Relaxed structures: Im-3m Cr(110) on I-42d AgGaSe2(101)

6 cells of Cr(110) on 2 of AgGaSe2(101), with [001] along [010]; the film is strained by +1.4% and −0.3% in the plane and −0.6% along its normal. The learned potential PET-MAD placed the film on the substrate, for up to three pairs of terminations. DFT then relaxed up to 6 Å on each side of the interface, with the rest of the substrate held and the rest of the film rigid, and the same atoms of each slab alone.

The interface (Ag20Cr72Ga20Se40), relaxed in r2SCAN+rVV10:
152
Lattice="5.9815 0 0 0 12.4817 0 0 0 50.4" pbc="T T F"
Se 3.884 0.16 6.661
Se 0.893 6.401 6.661
Ag 2.8 4.954 7.208
Ag 5.791 11.195 7.208
Ag 5.674 1.465 7.995
Ag 2.684 7.706 7.995
Se 4.622 3.883 8.488
Se 1.631 10.124 8.488
Ga 0.081 5.856 8.823
Ga 3.072 12.097 8.823
Se 1.711 1.488 9.597
Se 4.702 7.729 9.597
Ga 2.996 3.444 10.238
Ga 0.005 9.684 10.238
Se 1.492 5.259 10.722
Se 4.483 11.5 10.722
Ag 0 1.016 11.543
Ag 2.991 7.256 11.543
Se 4.302 2.934 12.199
Se 1.311 9.175 12.199
Ag 0 4.853 12.855
Ag 2.991 11.094 12.855
Se 1.495 0.619 13.673
Se 4.486 6.859 13.673
Ga 2.991 2.449 14.168
Ga 0 8.69 14.168
Se 1.679 4.367 14.824
Se 4.67 10.608 14.824
Ga 0 0.045 15.48
Ga 2.991 6.286 15.48
Se 4.486 1.875 15.975
Se 1.495 8.116 15.975
Ag 0 3.882 16.793
Ag 2.991 10.123 16.793
Se 4.302 5.801 17.449
Se 1.311 12.041 17.449
Ag 2.991 1.478 18.105
Ag 0 7.719 18.105
Se 1.495 3.485 18.923
Se 4.486 9.726 18.923
Ga 2.991 5.315 19.418
Ga 0 11.556 19.418
Se 4.67 0.993 20.074
Se 1.679 7.234 20.074
Ga 0 2.912 20.73
Ga 2.991 9.152 20.73
Se 4.486 4.742 21.225
Se 1.495 10.983 21.225
Ag 2.991 0.508 22.043
Ag 0 6.749 22.043
Se 1.311 2.426 22.699
Se 4.302 8.667 22.699
Ag 2.991 4.345 23.355
Ag 0 10.586 23.355
Se 4.486 0.111 24.173
Se 1.495 6.352 24.173
Ga 0 1.941 24.668
Ga 2.991 8.182 24.668
Se 4.67 3.86 25.324
Se 1.679 10.1 25.324
Ga 0 5.778 25.98
Ga 2.991 12.019 25.98
Se 1.495 1.368 26.475
Se 4.486 7.609 26.475
Ag 5.771 9.888 27.196
Ag 2.923 3.433 27.325
Ag 5.762 0.216 27.907
Se 1.218 5.309 27.964
Se 3.731 11.278 28.126
Ag 3.289 6.86 28.774
Se 4.793 2.505 29.102
Ga 5.027 5 29.179
Se 1.244 8.911 29.35
Ga 1.988 10.324 31.201
Ga 0.362 7.848 31.322
Ga 4.825 2.164 31.396
Se 0.492 5.031 31.394
Se 3.643 7.567 31.449
Se 4.996 11.148 31.394
Se 1.964 1.689 31.506
Cr 1.972 4.054 33.205
Cr 5.026 4.101 33.289
Cr 2.021 8.304 33.336
Cr 0.432 10.319 33.286
Cr 3.514 10.373 33.283
Cr 1.964 12.402 33.313
Cr 4.955 0.057 33.378
Cr 0.454 2.005 33.434
Cr 3.505 6.112 33.422
Cr 3.461 2.036 33.459
Cr 0.506 6.278 33.456
Cr 4.98 8.265 33.458
Cr 0.489 4.108 35.431
Cr 3.479 4.097 35.44
Cr 1.993 6.17 35.427
Cr 1.978 10.355 35.42
Cr 4.974 10.362 35.438
Cr 0.475 12.412 35.43
Cr 3.467 12.418 35.434
Cr 1.973 2.022 35.464
Cr 4.96 2.038 35.481
Cr 4.977 6.167 35.458
Cr 0.503 8.285 35.468
Cr 3.478 8.282 35.462
Cr 0.481 2.022 37.535
Cr 3.471 2.02 37.539
Cr 1.98 4.103 37.528
Cr 4.971 4.104 37.536
Cr 0.488 6.183 37.529
Cr 3.477 6.182 37.531
Cr 1.983 8.264 37.529
Cr 4.973 8.267 37.533
Cr 0.484 10.348 37.53
Cr 3.473 10.35 37.53
Cr 1.974 12.421 37.529
Cr 4.967 12.424 37.531
Cr 1.978 2.022 39.618
Cr 4.969 2.022 39.618
Cr 0.483 4.103 39.618
Cr 3.473 4.103 39.618
Cr 1.978 6.183 39.618
Cr 4.969 6.183 39.618
Cr 0.483 8.263 39.618
Cr 3.473 8.263 39.618
Cr 1.978 10.343 39.618
Cr 4.969 10.343 39.618
Cr 0.483 12.424 39.618
Cr 3.473 12.424 39.618
Cr 0.483 2.022 41.692
Cr 3.473 2.022 41.692
Cr 1.978 4.103 41.692
Cr 4.969 4.103 41.692
Cr 0.483 6.183 41.692
Cr 3.473 6.183 41.692
Cr 1.978 8.263 41.692
Cr 4.969 8.263 41.692
Cr 0.483 10.343 41.692
Cr 3.473 10.343 41.692
Cr 1.978 12.424 41.692
Cr 4.969 12.424 41.692
Cr 1.978 2.022 43.767
Cr 4.969 2.022 43.767
Cr 0.483 4.103 43.767
Cr 3.473 4.103 43.767
Cr 1.978 6.183 43.767
Cr 4.969 6.183 43.767
Cr 0.483 8.263 43.767
Cr 3.473 8.263 43.767
Cr 1.978 10.343 43.767
Cr 4.969 10.343 43.767
Cr 0.483 12.424 43.767
Cr 3.473 12.424 43.767

The strained slab of Im-3m Cr(110) alone (Cr72), relaxed in r2SCAN+rVV10:
72
Lattice="5.9815 0 0 0 12.4817 0 0 0 24" pbc="T T F"
Cr 0.451 2.01 6.814
Cr 3.442 2.01 6.814
Cr 1.947 4.09 6.814
Cr 4.938 4.09 6.814
Cr 0.451 6.171 6.814
Cr 3.442 6.171 6.814
Cr 1.947 8.251 6.814
Cr 4.938 8.251 6.814
Cr 0.451 10.331 6.814
Cr 3.442 10.331 6.814
Cr 1.947 12.412 6.814
Cr 4.938 12.412 6.814
Cr 1.947 2.01 8.888
Cr 4.938 2.01 8.888
Cr 0.451 4.09 8.888
Cr 3.442 4.09 8.888
Cr 1.947 6.171 8.888
Cr 4.938 6.171 8.888
Cr 0.451 8.251 8.888
Cr 3.442 8.251 8.888
Cr 1.947 10.331 8.888
Cr 4.938 10.331 8.888
Cr 0.451 12.412 8.888
Cr 3.442 12.412 8.888
Cr 0.451 2.01 10.963
Cr 3.442 2.01 10.963
Cr 1.947 4.09 10.963
Cr 4.938 4.09 10.963
Cr 0.451 6.171 10.963
Cr 3.442 6.171 10.963
Cr 1.947 8.251 10.963
Cr 4.938 8.251 10.963
Cr 0.451 10.331 10.963
Cr 3.442 10.331 10.963
Cr 1.947 12.412 10.963
Cr 4.938 12.412 10.963
Cr 1.947 2.01 13.037
Cr 4.938 2.01 13.037
Cr 0.451 4.09 13.037
Cr 3.442 4.09 13.037
Cr 1.947 6.171 13.037
Cr 4.938 6.171 13.037
Cr 0.451 8.251 13.037
Cr 3.442 8.251 13.037
Cr 1.947 10.331 13.037
Cr 4.938 10.331 13.037
Cr 0.451 12.412 13.037
Cr 3.442 12.412 13.037
Cr 0.451 2.01 15.112
Cr 3.442 2.01 15.112
Cr 1.947 4.09 15.112
Cr 4.938 4.09 15.112
Cr 0.451 6.171 15.112
Cr 3.442 6.171 15.112
Cr 1.947 8.251 15.112
Cr 4.938 8.251 15.112
Cr 0.451 10.331 15.112
Cr 3.442 10.331 15.112
Cr 1.947 12.412 15.112
Cr 4.938 12.412 15.112
Cr 1.947 2.01 17.186
Cr 4.938 2.01 17.186
Cr 0.451 4.09 17.186
Cr 3.442 4.09 17.186
Cr 1.947 6.171 17.186
Cr 4.938 6.171 17.186
Cr 0.451 8.251 17.186
Cr 3.442 8.251 17.186
Cr 1.947 10.331 17.186
Cr 4.938 10.331 17.186
Cr 0.451 12.412 17.186
Cr 3.442 12.412 17.186

The interface (Ag20Cr72Ga20Se40), relaxed in r2SCAN+rVV10:
152
Lattice="5.9815 0 0 0 12.4817 0 0 0 50.4" pbc="T T F"
Se 4.583 3.966 6.593
Se 1.592 10.207 6.593
Se 1.618 1.597 7.413
Se 4.609 7.838 7.413
Ga 5.629 5.726 7.683
Ga 2.638 11.967 7.683
Ga 2.992 3.384 8.268
Ga 0.001 9.625 8.268
Se 1.634 5.357 8.898
Se 4.625 11.598 8.898
Ag 0.161 1.218 9.569
Ag 3.152 7.459 9.569
Se 4.273 2.935 10.288
Se 1.282 9.176 10.288
Ag 0 4.845 10.908
Ag 2.991 11.086 10.908
Se 1.495 0.619 11.763
Se 4.486 6.859 11.763
Ga 2.991 2.449 12.258
Ga 0 8.69 12.258
Se 1.679 4.367 12.914
Se 4.67 10.608 12.914
Ga 0 0.045 13.571
Ga 2.991 6.286 13.571
Se 4.486 1.875 14.065
Se 1.495 8.116 14.065
Ag 0 3.882 14.883
Ag 2.991 10.123 14.883
Se 4.302 5.801 15.539
Se 1.311 12.041 15.539
Ag 2.991 1.478 16.195
Ag 0 7.719 16.195
Se 1.495 3.485 17.013
Se 4.486 9.726 17.013
Ga 2.991 5.315 17.508
Ga 0 11.556 17.508
Se 4.67 0.993 18.164
Se 1.679 7.234 18.164
Ga 0 2.912 18.82
Ga 2.991 9.152 18.82
Se 4.486 4.742 19.315
Se 1.495 10.983 19.315
Ag 2.991 0.508 20.133
Ag 0 6.749 20.133
Se 1.311 2.426 20.789
Se 4.302 8.667 20.789
Ag 2.991 4.345 21.445
Ag 0 10.586 21.445
Se 4.486 0.111 22.263
Se 1.495 6.352 22.263
Ga 0 1.941 22.758
Ga 2.991 8.182 22.758
Se 4.67 3.86 23.414
Se 1.679 10.1 23.414
Ga 0 5.778 24.07
Ga 2.991 12.019 24.07
Se 1.495 1.368 24.565
Se 4.486 7.609 24.565
Ag 2.991 3.374 25.383
Ag 0 9.615 25.383
Se 1.311 5.293 26.039
Se 4.302 11.534 26.039
Ag 2.903 7.276 26.624
Ag 0.148 0.839 26.783
Se 4.554 2.903 27.455
Se 1.508 9.275 27.553
Ga 5.898 4.843 27.965
Ga 3.065 11.082 28.059
Se 4.529 6.735 28.62
Se 1.734 0.492 28.854
Ga 2.953 2.591 29.196
Ga 5.975 8.576 29.314
Se 1.496 4.433 29.696
Se 4.624 10.531 29.841
Ag 3.721 6.655 31.153
Ag 2.507 9.771 31.194
Ag 0.717 11.999 31.186
Ag 0.672 2.493 31.306
Se 0.768 7.427 31.432
Se 3.835 2.757 31.557
Cr 3.788 0.789 33.383
Cr 0.804 4.931 33.377
Cr 3.788 4.928 33.355
Cr 2.303 7.03 33.434
Cr 5.286 7.024 33.425
Cr 0.825 9.154 33.359
Cr 0.801 0.83 33.522
Cr 2.295 2.86 33.517
Cr 3.813 9.13 33.476
Cr 2.254 11.244 33.47
Cr 5.307 11.217 33.452
Cr 5.299 2.866 33.568
Cr 2.3 0.807 35.546
Cr 5.279 0.801 35.547
Cr 2.294 4.968 35.507
Cr 5.287 4.971 35.511
Cr 3.792 7.023 35.5
Cr 0.8 7.052 35.505
Cr 2.299 9.13 35.508
Cr 5.293 9.123 35.509
Cr 0.796 11.202 35.523
Cr 3.79 11.222 35.517
Cr 0.801 2.896 35.561
Cr 3.787 2.889 35.559
Cr 0.799 0.805 37.619
Cr 3.79 0.808 37.622
Cr 2.293 2.893 37.623
Cr 5.287 2.893 37.622
Cr 0.8 4.976 37.609
Cr 3.79 4.973 37.611
Cr 2.296 7.05 37.602
Cr 5.285 7.05 37.603
Cr 0.8 9.127 37.606
Cr 3.792 9.126 37.599
Cr 2.296 11.206 37.612
Cr 5.283 11.205 37.613
Cr 2.295 0.81 39.698
Cr 5.285 0.81 39.698
Cr 0.799 2.89 39.698
Cr 3.79 2.89 39.698
Cr 2.295 4.971 39.698
Cr 5.285 4.971 39.698
Cr 0.799 7.051 39.698
Cr 3.79 7.051 39.698
Cr 2.295 9.131 39.698
Cr 5.285 9.131 39.698
Cr 0.799 11.211 39.698
Cr 3.79 11.211 39.698
Cr 0.799 0.81 41.773
Cr 3.79 0.81 41.773
Cr 2.295 2.89 41.773
Cr 5.285 2.89 41.773
Cr 0.799 4.971 41.773
Cr 3.79 4.971 41.773
Cr 2.295 7.051 41.773
Cr 5.285 7.051 41.773
Cr 0.799 9.131 41.773
Cr 3.79 9.131 41.773
Cr 2.295 11.211 41.773
Cr 5.285 11.211 41.773
Cr 2.295 0.81 43.847
Cr 5.285 0.81 43.847
Cr 0.799 2.89 43.847
Cr 3.79 2.89 43.847
Cr 2.295 4.971 43.847
Cr 5.285 4.971 43.847
Cr 0.799 7.051 43.847
Cr 3.79 7.051 43.847
Cr 2.295 9.131 43.847
Cr 5.285 9.131 43.847
Cr 0.799 11.211 43.847
Cr 3.79 11.211 43.847
